Relaxed crystal structures

CaFeRhAs2 (I-4m2), relaxed in r2SCAN:
{"group": "I-4m2", "cell": {"a": 4.136, "c": 10.547}, "sites": [["Ca", "2a", 0, 0, 0], ["Fe", "2c", 0, 0.5, 0.25], ["Rh", "2d", 0, 0.5, 0.75], ["As", "4e", 0, 0, 0.3686]]}

Fe2CoAs (P4/mmm), relaxed in r2SCAN:
{"group": "P4/mmm", "cell": {"a": 3.624, "c": 3.809}, "sites": [["As", "1a", 0, 0, 0], ["Co", "1c", 0.5, 0.5, 0], ["Fe", "2e", 0, 0.5, 0.5]]}

Fe3AsH (R-3m), relaxed in r2SCAN:
{"group": "R-3m", "cell": {"a": 5.196, "c": 27.254}, "sites": [["Fe", "18h", 0.1666, 0.8334, 0.2076], ["Fe", "18h", 0.1666, 0.8334, 0.9614], ["As", "6c", 0, 0, 0.122], ["As", "6c", 0, 0, 0.3779], ["H", "3a", 0, 0, 0], ["H", "3b", 0, 0, 0.5], ["H", "6c", 0, 0, 0.2525]]}

Fe4As (R-3m), relaxed in r2SCAN:
{"group": "R-3m", "cell": {"a": 4.111, "c": 12.473}, "sites": [["As", "3a", 0, 0, 0], ["Fe", "6c", 0, 0, 0.2035], ["Fe", "6c", 0, 0, 0.4022]]}

Fe3CoAs (R3m), relaxed in r2SCAN:
{"group": "R3m", "cell": {"a": 4.038, "c": 12.643}, "sites": [["As", "3a", 0, 0, 0], ["Fe", "3a", 0, 0, 0.2031], ["Co", "3a", 0, 0, 0.4035], ["Fe", "3a", 0, 0, 0.5986], ["Fe", "3a", 0, 0, 0.7978]]}

Fe2As (Pbcm), relaxed in r2SCAN:
{"group": "Pbcm", "cell": {"a": 4.493, "b": 6.946, "c": 5.105}, "sites": [["Fe", "4c", 0.1849, 0.25, 0], ["Fe", "4d", 0.2846, 0.5949, 0.25], ["As", "4d", 0.2342, 0.937, 0.25]]}

Fe3As (I-4), relaxed in r2SCAN:
{"group": "I-4", "cell": {"a": 9.183, "c": 4.983}, "sites": [["Fe", "8g", 0.0793, 0.1025, 0.2146], ["Fe", "8g", 0.3329, 0.0387, 0.9772], ["Fe", "8g", 0.1682, 0.2143, 0.7645], ["As", "8g", 0.2975, 0.0443, 0.4872]]}
